Relaxed structures from a DFT study of these cases:
- MoO2Cl2 adsorbed on a full inhibitor layer of pinacolborane (bound by HBpin + H* → BC6H12O2* + H2; 2.8 per nm²) on amorphous SiO2 with 4.1 OH per nm²
- the reaction O-[C6H12BO2]* + MoO2Cl2 → O-MoOCl2(O[C6H12BO2])* at a full inhibitor layer of pinacolborane (bound by HBpin + H* → BC6H12O2* + H2; 2.8 per nm²) on amorphous SiO2 with 4.1 OH per nm²
- the reaction O-H* + MoO2Cl2 → O-MoO2Cl* + HCl at a full inhibitor layer of pinacolborane (bound by HBpin + H* → BC6H12O2* + H2; 2.8 per nm²) on amorphous SiO2 with 4.1 OH per nm²
- MoO2Cl2 adsorbed on a full inhibitor layer of pinacolborane (bound by HBpin + H* → BC6H12O2* + H2; 2.8 per nm²), less one molecule per cell, on amorphous SiO2 with 4.1 OH per nm²
- the reaction O-H* + MoO2Cl2 → O-MoO2Cl* + HCl at a full inhibitor layer of pinacolborane (bound by HBpin + H* → BC6H12O2* + H2; 2.8 per nm²), less one molecule per cell, on amorphous SiO2 with 4.1 OH per nm²
- the reaction O-[C6H12BO2]* + MoO2Cl2 → O-MoOCl2(O[C6H12BO2])* at a full inhibitor layer of pinacolborane (bound by HBpin + H* → BC6H12O2* + H2; 2.8 per nm²), less one molecule per cell, on amorphous SiO2 with 4.1 OH per nm²

They can include metastable forms and reference structures, such as a clean host or a free molecule. Learned potentials proposed many of the starting structures, and made any amorphous part.

A slab (B4C24Cl2H56MoO70Si29), relaxed in r2SCAN+rVV10 with the first 34 atoms held:
186
Lattice="12.0481 0 0 -0.1842 12.0409 0 0 0 30" pbc="T T F"
H 6.495 8.504 6
H 1.397 2.37 6.221
H 5.891 4.253 6.189
H 11.44 11.547 6.236
O 0.269 11.591 6.618
O 0.771 2.226 6.933
O 8.161 3.645 7.092
H 10.633 4.226 7.212
Si 6.606 3.958 7.436
Si 6.571 8.685 7.449
Si 0.771 0.764 7.654
O 7.192 10.182 7.744
H 2.94 4.14 7.884
Si 9.444 3.98 8.027
O 5.941 2.668 8.148
O 7.549 7.546 8.092
O 5.076 8.57 8.086
O 2.237 0.405 8.21
O 6.488 5.182 8.481
O 9.145 0.083 8.704
O 11.695 0.874 8.784
O 9.067 5.368 8.81
O 3.884 10.753 8.875
O 9.703 2.679 8.951
Si 7.654 6.183 8.968
Si 7.948 10.878 9.001
Si 3.326 0.06 9.346
Si 10.2 1.178 9.301
Si 4.285 9.267 9.312
O 8.806 9.659 9.647
O 2.968 8.441 9.835
O 6.863 11.426 10.101
O 5.329 9.28 10.562
O 2.308 11.819 10.685
Si 3.006 4.293 9.325
O 2.993 5.886 9.475
O 4.471 1.162 9.659
Si 5.357 2.516 9.66
O 4.375 3.745 9.991
O 1.788 3.556 10.102
O 7.323 6.445 10.527
Si 2.83 7.024 10.58
O 6.541 2.615 10.774
O 10.346 1.112 10.907
Si 9.167 9.482 11.229
O 1.388 6.799 11.287
O 10.624 10.06 11.541
Si 1.302 3.321 11.632
O 11.732 3.293 11.554
O 4.121 7.03 11.582
Si 7.079 11.52 11.697
O 9.038 3.187 11.775
O 8.993 7.972 11.756
Si 10.455 2.381 11.926
Si 4.97 8.388 11.913
Si 7.602 2.452 11.987
Si 7.665 7.058 11.976
Si 1.994 0.296 12.13
O 7.959 0.874 12.069
O 8.108 10.347 12.108
O 1.958 1.93 12.194
O 0.304 11.839 12.37
O 6.402 7.941 12.521
O 1.757 4.59 12.557
O 5.798 11.391 12.672
Si 1.21 6.12 12.768
Si 11.375 10.659 12.844
O 4.002 9.269 12.854
O 7.987 5.921 13.067
O 2.744 11.631 13.255
O 10.732 1.865 13.425
O 11.76 6.077 13.41
O 0.183 9.406 13.394
O 7.036 2.822 13.458
O 1.945 7.273 13.666
Si 3.376 10.294 13.936
O 10.312 11.316 13.907
H 7.809 10.207 14.035
H 4.231 4.848 14.205
Si 5.932 11.357 14.321
H 2.91 2.829 14.375
Si 1.14 8.52 14.351
Si 10.256 0.782 14.521
Si 8.506 5.804 14.595
O 7.203 10.458 14.745
Si 7.315 1.968 14.825
O 9.08 4.298 14.802
O 6.188 0.81 14.902
O 8.73 1.172 14.886
Si 11.299 6.524 14.922
O 9.727 6.856 14.867
O 2.297 9.517 14.871
O 4.567 10.746 14.917
O 1.736 4.971 15.306
C 4.163 5.065 15.273
H 4.122 6.146 15.4
O 0.127 7.815 15.415
C 2.931 2.903 15.461
H 9.732 4.182 15.505
O 7.29 6.202 15.59
H 5.073 4.691 15.745
H 3.822 2.383 15.82
O 11.133 0.954 15.862
H 2.042 2.403 15.855
C 2.951 4.371 15.855
O 11.552 5.336 16.021
O 6.995 2.925 16.081
B 0.791 4.941 16.293
H 8.572 9.448 16.307
B 7.273 7.073 16.639
O 0.389 11.243 16.61
H 3.035 11.256 16.666
B 11.865 0.329 16.817
O 6.274 7.988 16.836
H 6.74 10.63 17.071
H 2.714 6.765 17.209
H 2.607 0.758 17.26
B 7.458 3.092 17.338
H 9.995 9.04 17.276
H 2.07 9.176 17.315
C 8.967 9.405 17.322
C 2.729 4.599 17.386
O 1.264 4.553 17.513
C 2.558 11.747 17.509
O 8.283 7.141 17.571
H 5.147 10.241 17.728
H 8.964 10.42 17.724
O 8.62 2.538 17.811
C 3.168 5.986 17.825
H 4.252 6.085 17.763
C 1.225 11.081 17.801
C 6.22 10.165 17.904
O 11.934 0.808 18.104
H 2.901 2.57 18.075
H 4.422 3.488 18.082
C 6.604 8.708 18.061
H 0.481 9.062 18.076
C 1.422 9.607 18.078
C 8.145 8.455 18.185
C 3.348 3.542 18.265
O 6.765 3.827 18.27
H 9.286 5.077 18.332
H 3.228 11.678 18.368
H 10.679 3.991 18.531
H 10.817 10.426 18.825
H 6.46 10.712 18.82
H 2.871 6.149 18.864
H 4.736 8.168 18.95
C 0.403 11.847 18.891
C 9.733 4.312 18.969
H 1.909 9.472 19.048
C 8.825 3.105 19.139
O 11.896 6.821 19.099
C 5.797 8.075 19.185
H 3.193 3.793 19.316
H 6.033 7.015 19.292
H 2.064 1.268 19.521
H 6.651 1.45 19.468
H 10.478 1.859 19.645
C 7.369 3.497 19.553
H 9.749 8.172 19.565
C 8.685 8.407 19.597
C 11.406 10.967 19.561
C 1.418 0.505 19.949
H 9.932 4.765 19.943
H 8.913 1.131 20.021
C 9.477 2.063 20.022
H 7.708 5.577 19.986
C 6.579 2.323 20.121
H 5.984 8.575 20.137
H 8.565 9.378 20.082
H 5.529 2.607 20.197
H 8.189 7.652 20.205
H 11.877 10.241 20.227
H 10.735 11.59 20.153
C 7.279 4.699 20.465
H 1.849 11.821 20.485
H 0.755 0.985 20.672
H 6.233 4.905 20.704
Mo 0.24 6.391 20.669
Cl 0.765 4.214 20.877
H 9.551 2.43 21.049
H 6.936 2.046 21.113
H 7.812 4.514 21.4
Cl 1.95 7.68 21.387
O 10.936 6.724 21.606

A slab (B4C24Cl2H56MoO70Si29), relaxed in r2SCAN+rVV10 with the first 34 atoms held:
186
Lattice="12.0481 0 0 -0.1842 12.0409 0 0 0 30" pbc="T T F"
H 6.495 8.504 6
H 1.397 2.37 6.221
H 5.891 4.253 6.189
H 11.44 11.547 6.236
O 0.269 11.591 6.618
O 0.771 2.226 6.933
O 8.161 3.645 7.092
H 10.633 4.226 7.212
Si 6.606 3.958 7.436
Si 6.571 8.685 7.449
Si 0.771 0.764 7.654
O 7.192 10.182 7.744
H 2.94 4.14 7.884
Si 9.444 3.98 8.027
O 5.941 2.668 8.148
O 7.549 7.546 8.092
O 5.076 8.57 8.086
O 2.237 0.405 8.21
O 6.488 5.182 8.481
O 9.145 0.083 8.704
O 11.695 0.874 8.784
O 9.067 5.368 8.81
O 3.884 10.753 8.875
O 9.703 2.679 8.951
Si 7.654 6.183 8.968
Si 7.948 10.878 9.001
Si 3.326 0.06 9.346
Si 10.2 1.178 9.301
Si 4.285 9.267 9.312
O 8.806 9.659 9.647
O 2.968 8.441 9.835
O 6.863 11.426 10.101
O 5.329 9.28 10.562
O 2.308 11.819 10.685
Si 3.006 4.292 9.326
O 2.99 5.886 9.474
O 4.471 1.163 9.658
Si 5.357 2.516 9.661
O 4.376 3.745 9.991
O 1.789 3.558 10.107
O 7.324 6.444 10.528
Si 2.832 7.024 10.58
O 6.541 2.613 10.776
O 10.345 1.111 10.907
Si 9.168 9.481 11.228
O 1.39 6.799 11.291
O 10.625 10.059 11.54
Si 1.303 3.321 11.638
O 11.733 3.29 11.558
O 4.124 7.029 11.58
Si 7.077 11.518 11.696
O 9.038 3.185 11.778
O 8.993 7.971 11.757
Si 10.455 2.377 11.929
Si 4.969 8.389 11.913
Si 7.602 2.45 11.99
Si 7.663 7.058 11.977
Si 1.994 0.297 12.13
O 7.958 0.871 12.071
O 8.108 10.345 12.106
O 1.962 1.931 12.199
O 0.302 11.843 12.366
O 6.402 7.944 12.52
O 1.755 4.59 12.564
O 5.793 11.384 12.665
Si 1.211 6.12 12.771
Si 11.378 10.659 12.84
O 3.995 9.267 12.851
O 7.98 5.924 13.074
O 2.74 11.628 13.255
O 10.73 1.86 13.427
O 11.759 6.08 13.411
O 0.194 9.408 13.382
O 7.041 2.819 13.463
O 1.945 7.268 13.676
Si 3.374 10.292 13.936
O 10.316 11.312 13.906
H 7.797 10.189 14.009
H 4.222 4.772 14.248
Si 1.142 8.523 14.349
Si 5.931 11.349 14.314
Si 10.258 0.777 14.525
H 2.87 2.773 14.456
Si 8.5 5.818 14.602
O 7.205 10.45 14.727
Si 7.314 1.958 14.827
O 9.07 4.312 14.821
O 6.188 0.8 14.894
O 8.732 1.167 14.891
Si 11.295 6.537 14.918
O 9.724 6.87 14.862
O 2.297 9.519 14.875
O 4.567 10.74 14.914
O 1.731 4.945 15.334
C 4.156 5.011 15.312
H 4.125 6.095 15.418
O 0.12 7.831 15.41
C 2.899 2.868 15.541
H 9.728 4.2 15.519
O 7.293 6.23 15.602
H 5.062 4.639 15.794
O 11.139 0.947 15.863
H 3.789 2.349 15.903
C 2.935 4.343 15.905
H 2.009 2.383 15.951
O 11.548 5.365 16.031
O 6.982 2.906 16.087
B 0.784 4.965 16.318
H 8.582 9.479 16.28
B 7.272 7.119 16.635
O 0.356 11.216 16.635
H 2.998 11.136 16.71
B 11.862 0.324 16.828
O 6.277 8.043 16.804
H 6.761 10.696 17.028
H 2.801 6.767 17.216
H 2.638 0.663 17.308
B 7.459 3.086 17.337
H 9.993 9.095 17.273
C 8.963 9.458 17.3
C 2.71 4.608 17.434
H 1.942 9.092 17.368
O 1.243 4.619 17.553
O 8.272 7.199 17.579
H 5.149 10.313 17.642
C 2.538 11.646 17.552
H 8.953 10.481 17.681
O 8.603 2.502 17.815
H 4.292 6.024 17.81
C 6.216 10.236 17.848
C 1.176 11.038 17.834
C 3.204 5.98 17.857
C 6.592 8.78 18.023
O 11.95 0.823 18.104
H 2.806 2.578 18.138
H 9.369 5.024 18.116
H 0.342 9.059 18.114
C 1.31 9.558 18.124
H 4.351 3.459 18.198
O 6.803 3.878 18.248
C 8.129 8.525 18.169
C 3.271 3.54 18.34
H 10.741 3.922 18.391
H 3.197 11.542 18.416
C 9.81 4.305 18.809
H 10.729 10.502 18.845
H 6.433 10.788 18.766
H 2.891 6.177 18.885
H 4.713 8.243 18.884
C 0.377 11.846 18.911
C 8.871 3.145 19.096
C 5.769 8.161 19.143
H 1.779 9.405 19.1
H 6.009 7.105 19.272
H 3.076 3.798 19.384
H 2.097 1.204 19.541
C 7.446 3.614 19.53
H 6.655 1.595 19.62
H 10.505 1.893 19.642
H 9.706 8.262 19.592
C 8.642 8.505 19.592
C 11.342 11.014 19.582
H 10.034 4.846 19.73
H 7.861 5.703 19.78
C 1.409 0.48 19.969
C 9.521 2.149 20.03
H 8.522 9.49 20.048
H 8.93 1.237 20.112
Cl 0.208 6.851 20.07
H 5.935 8.679 20.089
C 6.641 2.514 20.21
H 8.123 7.772 20.207
H 11.78 10.266 20.246
H 10.701 11.667 20.174
H 5.605 2.842 20.307
C 7.437 4.881 20.352
H 1.798 11.774 20.524
O 0.631 3.675 20.622
H 6.412 5.137 20.626
H 0.762 1.006 20.672
H 9.636 2.588 21.025
H 7.03 2.297 21.205
H 8.016 4.749 21.269
Mo 0.31 5.088 21.459
O 10.885 4.869 22.235
Cl 1.918 5.402 23.001

A slab (B4C24H56O68Si29), relaxed in r2SCAN+rVV10 with the first 34 atoms held:
181
Lattice="12.0481 0 0 -0.1842 12.0409 0 0 0 30" pbc="T T F"
H 6.495 8.504 6
H 1.397 2.37 6.221
H 5.891 4.253 6.189
H 11.44 11.547 6.235
O 0.269 11.591 6.618
O 0.771 2.226 6.933
O 8.161 3.645 7.092
H 10.633 4.226 7.212
Si 6.606 3.958 7.436
Si 6.571 8.685 7.449
Si 0.771 0.764 7.654
O 7.192 10.182 7.744
H 2.94 4.14 7.884
Si 9.444 3.98 8.027
O 5.941 2.668 8.148
O 7.549 7.546 8.092
O 5.076 8.57 8.086
O 2.237 0.405 8.21
O 6.488 5.182 8.481
O 9.145 0.083 8.704
O 11.695 0.874 8.784
O 9.067 5.368 8.81
O 3.884 10.753 8.875
O 9.703 2.679 8.951
Si 7.654 6.183 8.968
Si 7.948 10.878 9.001
Si 3.326 0.06 9.346
Si 10.2 1.178 9.301
Si 4.285 9.267 9.312
O 8.806 9.659 9.647
O 2.968 8.441 9.835
O 6.863 11.426 10.101
O 5.329 9.28 10.562
O 2.308 11.819 10.685
Si 2.993 4.283 9.328
O 2.959 5.875 9.495
O 4.47 1.164 9.66
Si 5.356 2.518 9.664
O 4.367 3.744 9.989
O 1.776 3.539 10.103
O 7.327 6.439 10.534
Si 2.829 7.031 10.583
O 6.528 2.629 10.792
O 10.337 1.104 10.906
Si 9.189 9.471 11.215
O 1.378 6.862 11.293
O 10.676 10.007 11.458
Si 1.287 3.316 11.637
O 11.719 3.283 11.565
O 4.12 7.031 11.582
O 9.009 7.96 11.744
Si 7.102 11.481 11.711
O 9.031 3.169 11.798
Si 10.448 2.36 11.937
Si 4.972 8.39 11.912
Si 7.589 2.44 12.003
Si 7.675 7.067 11.979
Si 1.986 0.303 12.119
O 7.931 0.864 12.072
O 8.167 10.352 12.089
O 1.957 1.935 12.203
O 0.301 11.833 12.329
O 1.735 4.612 12.531
O 6.401 7.94 12.523
Si 1.171 6.128 12.731
O 5.855 11.299 12.729
Si 11.409 10.608 12.763
O 3.987 9.257 12.857
O 7.997 5.954 13.099
O 2.73 11.631 13.245
O 0.266 9.368 13.274
O 10.747 1.808 13.418
O 11.717 6.089 13.362
O 7.043 2.798 13.491
O 1.932 7.178 13.735
O 10.336 11.228 13.824
Si 3.353 10.297 13.922
H 3.787 4.388 14.148
Si 1.135 8.498 14.319
H 3.343 2.048 14.449
Si 5.945 11.3 14.379
Si 10.272 0.675 14.458
Si 8.524 5.753 14.611
O 9.124 4.257 14.725
O 8.754 1.073 14.847
Si 7.361 1.905 14.825
O 6.211 0.777 14.895
Si 11.319 6.496 14.905
O 2.276 9.507 14.855
O 7.166 10.42 14.937
O 4.525 10.746 14.926
O 9.735 6.785 14.981
C 3.814 4.517 15.23
O 1.497 3.874 15.32
O 0.066 7.852 15.349
H 6.972 9.545 15.317
C 3.163 2.129 15.52
H 3.566 5.558 15.45
H 9.475 4.009 15.6
H 4.829 4.312 15.575
O 7.33 6.049 15.669
O 11.157 0.751 15.81
H 2.356 1.443 15.782
C 2.816 3.56 15.869
H 4.077 1.819 16.031
O 11.748 5.339 15.956
O 7.167 2.789 16.163
B 0.882 4.698 16.216
O 6.471 8.185 16.422
H 3.958 8.926 16.414
B 6.8 6.856 16.61
O -0.048 10.761 16.654
B 11.34 11.956 16.809
H 4.042 7.291 17.078
H 5.435 10.69 17.208
B 7.852 3.067 17.295
O 9.205 3.338 17.329
C 4.235 8.344 17.286
H 2.434 10.582 17.26
C 2.609 3.823 17.4
O 1.544 4.828 17.411
H 1.228 8.437 17.538
H 1.221 2.166 17.646
C 5.695 8.59 17.609
H 4.157 5.309 17.68
H 10.249 5.65 17.92
O 6.519 6.42 17.885
H 11.55 8.432 17.872
C 5.948 10.05 17.925
H 7.011 10.289 17.91
H 2.012 -0.001 18.047
H 4.659 3.666 18.047
C 0.435 10.388 17.984
O 11.286 0.237 18.125
C 2.084 2.609 18.145
C 3.825 4.368 18.109
H 3.6 8.652 18.117
C 1.843 10.953 18.095
H 2.872 1.861 18.233
C 0.45 8.884 18.154
H 9.791 9.981 18.151
H 8.526 5.697 18.361
O 7.254 3.104 18.523
H 11.641 3.844 18.542
H 8.286 8.273 18.546
C 9.504 5.319 18.645
C 9.511 3.803 18.689
C 6.229 7.601 18.684
H 10.996 2.244 18.943
H 5.55 10.28 18.917
C 11.461 11.117 18.913
H 2.322 10.652 19.029
H 8.989 1.164 19.128
H 1.78 2.909 19.149
C 10.876 3.311 19.105
C 10.185 10.313 19.114
H 3.595 4.528 19.164
H 0.663 8.639 19.198
C 7.535 8.069 19.31
H 4.316 6.826 19.358
C 8.322 3.188 19.504
H 9.777 5.735 19.618
H 9.436 10.944 19.595
H 10.353 9.437 19.742
C 5.228 7.254 19.766
H 7.384 8.975 19.897
C 8.604 1.762 19.956
H 7.922 7.295 19.972
H 0.97 0.26 20.091
H 11.037 3.536 20.164
C -0.022 11.585 20.239
H 7.673 1.317 20.312
H 7.484 5.006 20.295
H 4.97 8.152 20.333
H 5.667 6.533 20.456
C 7.842 4.044 20.657
H 11.425 0.029 20.821
H 9.336 1.739 20.765
H 0.357 10.739 20.816
H 7.02 3.539 21.168
H 8.646 4.208 21.377

A slab (B4C24Cl2H56MoO70Si29), relaxed in r2SCAN+rVV10 with the first 34 atoms held:
186
Lattice="12.0481 0 0 -0.1842 12.0409 0 0 0 30" pbc="T T F"
H 6.495 8.504 6
H 1.397 2.37 6.221
H 5.891 4.253 6.189
H 11.44 11.547 6.235
O 0.269 11.591 6.618
O 0.771 2.226 6.933
O 8.161 3.645 7.092
H 10.633 4.226 7.212
Si 6.606 3.958 7.436
Si 6.571 8.685 7.449
Si 0.771 0.764 7.654
O 7.192 10.182 7.744
H 2.94 4.14 7.884
Si 9.444 3.98 8.027
O 5.941 2.668 8.148
O 7.549 7.546 8.092
O 5.076 8.57 8.086
O 2.237 0.405 8.21
O 6.488 5.182 8.481
O 9.145 0.083 8.704
O 11.695 0.874 8.784
O 9.067 5.368 8.81
O 3.884 10.753 8.875
O 9.703 2.679 8.951
Si 7.654 6.183 8.968
Si 7.948 10.878 9.001
Si 3.326 0.06 9.346
Si 10.2 1.178 9.301
Si 4.285 9.267 9.312
O 8.806 9.659 9.647
O 2.968 8.441 9.835
O 6.863 11.426 10.101
O 5.329 9.28 10.562
O 2.308 11.819 10.685
Si 3.008 4.302 9.319
O 3.061 5.897 9.448
O 4.477 1.154 9.662
Si 5.354 2.514 9.656
O 4.353 3.723 9.997
O 1.76 3.626 10.101
O 7.364 6.426 10.548
Si 2.863 7.019 10.558
O 6.542 2.65 10.753
O 10.347 1.111 10.908
O 1.394 6.782 11.211
Si 9.178 9.482 11.22
O 11.708 3.325 11.546
O 10.653 10.051 11.482
Si 1.275 3.346 11.623
O 4.123 7.042 11.592
Si 7.097 11.503 11.719
O 9.042 3.185 11.761
O 9.024 7.976 11.754
Si 10.453 2.383 11.926
Si 4.993 8.391 11.926
Si 7.59 2.482 11.971
Si 7.709 7.052 12.003
Si 1.96 0.306 12.097
O 7.901 0.899 12.066
O 1.903 1.93 12.132
O 8.164 10.371 12.104
O 0.292 11.815 12.374
O 6.421 7.92 12.517
O 1.754 4.593 12.575
Si 1.195 6.125 12.682
Si 11.371 10.623 12.803
O 5.875 11.296 12.766
O 4.035 9.265 12.896
O 8.083 5.971 13.137
O 2.732 11.639 13.183
O 11.76 6.061 13.335
O 10.774 1.834 13.407
O 7.037 2.924 13.427
O 0.101 9.342 13.396
O 1.936 7.24 13.625
H 3.111 2.47 13.867
Si 3.331 10.318 13.902
O 10.298 11.29 13.873
Si 1.107 8.476 14.327
Si 5.833 11.481 14.4
Si 10.263 0.783 14.507
O 9.141 4.074 14.628
Si 8.6 5.609 14.63
H 3.473 3.978 14.703
O 6.123 0.989 14.777
O 8.71 1.152 14.779
Si 7.349 2.057 14.782
C 3.422 2.893 14.815
O 2.22 9.545 14.8
H 9.664 10.109 14.834
Si 11.475 6.314 14.937
O 4.427 10.893 14.919
H 4.413 2.515 15.044
O 9.893 6.476 15.103
H 1.931 0.557 15.158
O 6.951 10.658 15.218
O 0.168 7.706 15.401
O 1.129 3.038 15.504
H 9.544 3.869 15.495
H 3.72 7.732 15.483
Cl 9.221 9.139 15.624
O 7.449 5.872 15.72
O 0.001 5.12 15.844
O 11.122 0.843 15.864
C 2.43 2.504 15.898
C 2.331 1.008 16.064
B 1.028 4.254 16.11
H 3.32 0.583 16.249
O 7.172 2.864 16.159
H 3.913 6.117 16.164
C 3.741 7.166 16.41
O 6.044 7.711 16.403
B 6.574 6.457 16.572
H 4.68 4.109 16.756
O 11.553 10.733 16.776
B 11.439 0.021 16.916
H 1.679 0.751 16.894
H 2.768 7.233 16.897
H 4.286 9.765 16.923
O 2.017 4.518 17.024
Mo 7.578 10.791 17.015
C 2.732 3.245 17.23
H 1.487 9.02 17.246
O 8.921 11.789 17.211
H 4.692 2.434 17.274
B 7.852 3.192 17.289
O 9.171 3.601 17.283
C 4.862 7.723 17.271
C 4.22 3.404 17.44
H 11.356 8.21 17.599
H 1.993 10.663 17.626
O 6.103 5.807 17.693
C 4.563 9.113 17.749
Cl 6.141 0.077 17.899
H 9.962 6.006 17.872
C 1.376 9.831 17.961
O 7.771 9.53 18.122
C -0.087 10.203 18.071
O 11.607 0.486 18.197
H 1.103 2.287 18.32
H 5.409 9.53 18.282
H 11.592 4.289 18.383
H 3.39 5.64 18.4
H 8.288 5.87 18.444
C 5.27 6.764 18.418
C 11.167 8.944 18.38
H 3.73 9.079 18.448
H 10.096 9.121 18.441
C 2.129 2.614 18.468
O 7.303 3.134 18.533
H 4.465 3.7 18.454
C 9.478 4.07 18.642
C 9.317 5.581 18.643
H 2.728 1.757 18.777
H 11.088 2.639 18.796
H 1.744 9.483 18.927
C 10.9 3.693 18.98
H 9.249 1.378 19.065
C 4.075 6.116 19.091
H 7.046 7.824 19.101
C 11.694 11.4 19.074
H 2.156 3.351 19.274
H 11.505 8.523 19.33
H 9.574 11.014 19.416
H 1.742 11.92 19.379
C 8.388 3.319 19.483
C 6.132 7.398 19.501
H 9.618 6 19.605
H 3.529 6.896 19.629
H 4.413 5.386 19.829
C 8.836 1.933 19.906
H 11.104 3.913 20.032
H 5.584 8.184 20.024
C 10.49 11.176 19.979
C 0.834 11.76 19.953
H 6.385 6.637 20.238
H 7.976 1.386 20.297
H 7.422 5.033 20.357
H 0.79 0.637 20.496
H 10.54 0.006 20.617
H 10.658 10.312 20.621
H 9.595 1.994 20.687
C 7.866 4.094 20.671
H 1.018 10.97 20.683
H 7.107 3.503 21.185
H 8.674 4.303 21.376

A slab (B4C24ClH55MoO70Si29), relaxed in r2SCAN+rVV10 with the first 34 atoms held:
184
Lattice="12.0481 0 0 -0.1842 12.0409 0 0 0 30" pbc="T T F"
H 6.495 8.504 6
H 1.397 2.37 6.221
H 5.891 4.253 6.189
H 11.44 11.547 6.235
O 0.269 11.591 6.618
O 0.771 2.226 6.933
O 8.161 3.645 7.092
H 10.633 4.226 7.212
Si 6.606 3.958 7.436
Si 6.571 8.685 7.449
Si 0.771 0.764 7.654
O 7.192 10.182 7.744
H 2.94 4.14 7.884
Si 9.444 3.98 8.027
O 5.941 2.668 8.148
O 7.549 7.546 8.092
O 5.076 8.57 8.086
O 2.237 0.405 8.21
O 6.488 5.182 8.481
O 9.145 0.083 8.704
O 11.695 0.874 8.784
O 9.067 5.368 8.81
O 3.884 10.753 8.875
O 9.703 2.679 8.951
Si 7.654 6.183 8.968
Si 7.948 10.878 9.001
Si 3.326 0.06 9.346
Si 10.2 1.178 9.301
Si 4.285 9.267 9.312
O 8.806 9.659 9.647
O 2.968 8.441 9.835
O 6.863 11.426 10.101
O 5.329 9.28 10.562
O 2.308 11.819 10.685
Si 2.995 4.299 9.323
O 3.022 5.894 9.462
O 4.477 1.157 9.665
Si 5.35 2.521 9.656
O 4.349 3.731 9.992
O 1.758 3.609 10.111
O 7.36 6.428 10.546
Si 2.846 7.024 10.569
O 6.539 2.669 10.754
O 10.341 1.111 10.91
O 1.384 6.801 11.244
Si 9.206 9.482 11.211
O 10.683 10.042 11.457
Si 1.274 3.338 11.637
O 11.708 3.308 11.562
O 4.122 7.038 11.588
O 9.033 7.975 11.742
Si 7.125 11.497 11.711
O 9.043 3.182 11.79
Si 10.454 2.368 11.948
Si 4.993 8.385 11.917
O 7.892 0.905 12.046
Si 7.586 2.487 11.972
Si 7.712 7.064 11.993
Si 1.978 0.305 12.107
O 8.194 10.375 12.094
O 1.924 1.932 12.155
O 0.319 11.806 12.389
O 6.425 7.933 12.511
O 1.736 4.598 12.581
Si 1.18 6.129 12.712
Si 11.374 10.616 12.8
O 5.929 11.268 12.794
O 4.035 9.262 12.883
O 8.07 5.991 13.138
O 2.783 11.651 13.184
O 0.15 9.337 13.346
O 10.773 1.817 13.427
O 7.01 2.9 13.433
O 11.748 6.076 13.382
O 1.941 7.228 13.658
O 10.297 11.267 13.834
H 3.107 2.657 13.897
Si 3.352 10.315 13.898
Si 1.12 8.492 14.318
Si 5.875 11.445 14.411
Si 10.23 0.714 14.473
Si 8.592 5.701 14.645
O 8.676 1.126 14.703
O 9.182 4.187 14.667
Si 7.336 2.036 14.778
H 3.437 4.114 14.833
O 2.238 9.557 14.803
O 6.122 0.944 14.855
C 3.368 3.025 14.883
O 4.478 10.836 14.922
H 1.8 0.725 14.977
Si 11.418 6.404 14.964
H 4.343 2.622 15.147
O 9.834 6.669 15.086
O 7.013 10.665 15.305
O 0.16 7.772 15.407
O 1.041 3.172 15.472
H 9.537 3.952 15.545
H 3.545 7.601 15.534
O 7.418 5.919 15.72
O 10.988 0.772 15.897
C 2.18 1.085 15.931
C 2.314 2.589 15.889
O 11.935 5.225 15.936
H 3.153 0.623 16.11
O 7.184 2.858 16.146
B 0.899 4.331 16.178
H 3.8 6.024 16.275
O 5.907 7.692 16.348
C 3.618 7.078 16.483
B 6.512 6.478 16.553
H 1.49 0.772 16.71
O 11.192 10.601 16.809
H 4.115 9.708 16.861
B 11.049 11.96 16.934
H 4.525 4.14 16.983
H 2.667 7.152 17.011
H 1.258 9.002 17.146
Mo 7.255 11.095 17.117
O 1.839 4.505 17.168
O 8.694 0.162 17.268
C 2.557 3.225 17.289
B 7.828 3.167 17.301
O 9.137 3.597 17.344
C 4.764 7.696 17.262
H 4.528 2.432 17.374
H 1.694 10.666 17.541
C 4.034 3.382 17.584
H 11.198 8.068 17.614
O 6.089 5.841 17.704
C 4.448 9.096 17.695
C 1.138 9.792 17.881
H 9.958 5.976 17.969
O 7.782 9.739 17.959
C 11.71 10.084 18.07
Cl 5.751 0.099 18.202
O 11.45 0.371 18.215
H 0.891 2.176 18.228
H 5.317 9.543 18.165
C 1.912 2.479 18.441
H 8.253 5.878 18.444
C 5.263 6.804 18.427
C 10.986 8.792 18.399
H 3.657 9.085 18.445
O 7.234 3.083 18.522
H 11.518 4.23 18.52
H 9.909 8.928 18.462
H 4.214 3.603 18.632
H 3.414 5.643 18.564
H 2.495 1.588 18.679
C 9.394 4.057 18.713
C 9.262 5.57 18.704
H 1.569 9.445 18.821
H 10.971 2.597 18.941
H 7.023 7.985 18.919
C 10.797 3.658 19.105
C 11.459 11.265 19.086
H 9.164 1.383 19.242
C 4.138 6.144 19.198
H 1.915 3.13 19.317
H 11.35 8.383 19.344
H 9.323 10.929 19.322
C 6.169 7.53 19.414
C 8.26 3.323 19.521
H 1.501 11.746 19.468
H 9.517 5.989 19.68
H 3.615 6.916 19.768
H 4.548 5.428 19.913
C 10.211 11.07 19.933
C 8.697 1.964 20.034
H 5.622 8.306 19.95
C 0.576 11.57 20.011
H 10.971 3.889 20.159
H 7.183 5.037 20.244
H 6.533 6.82 20.155
H 7.821 1.423 20.395
H 0.528 0.426 20.588
C 7.65 4.14 20.638
H 10.325 10.196 20.575
H 10.066 11.94 20.569
H 0.733 10.747 20.711
H 9.406 2.066 20.857
H 6.888 3.546 21.145
H 8.409 4.422 21.371
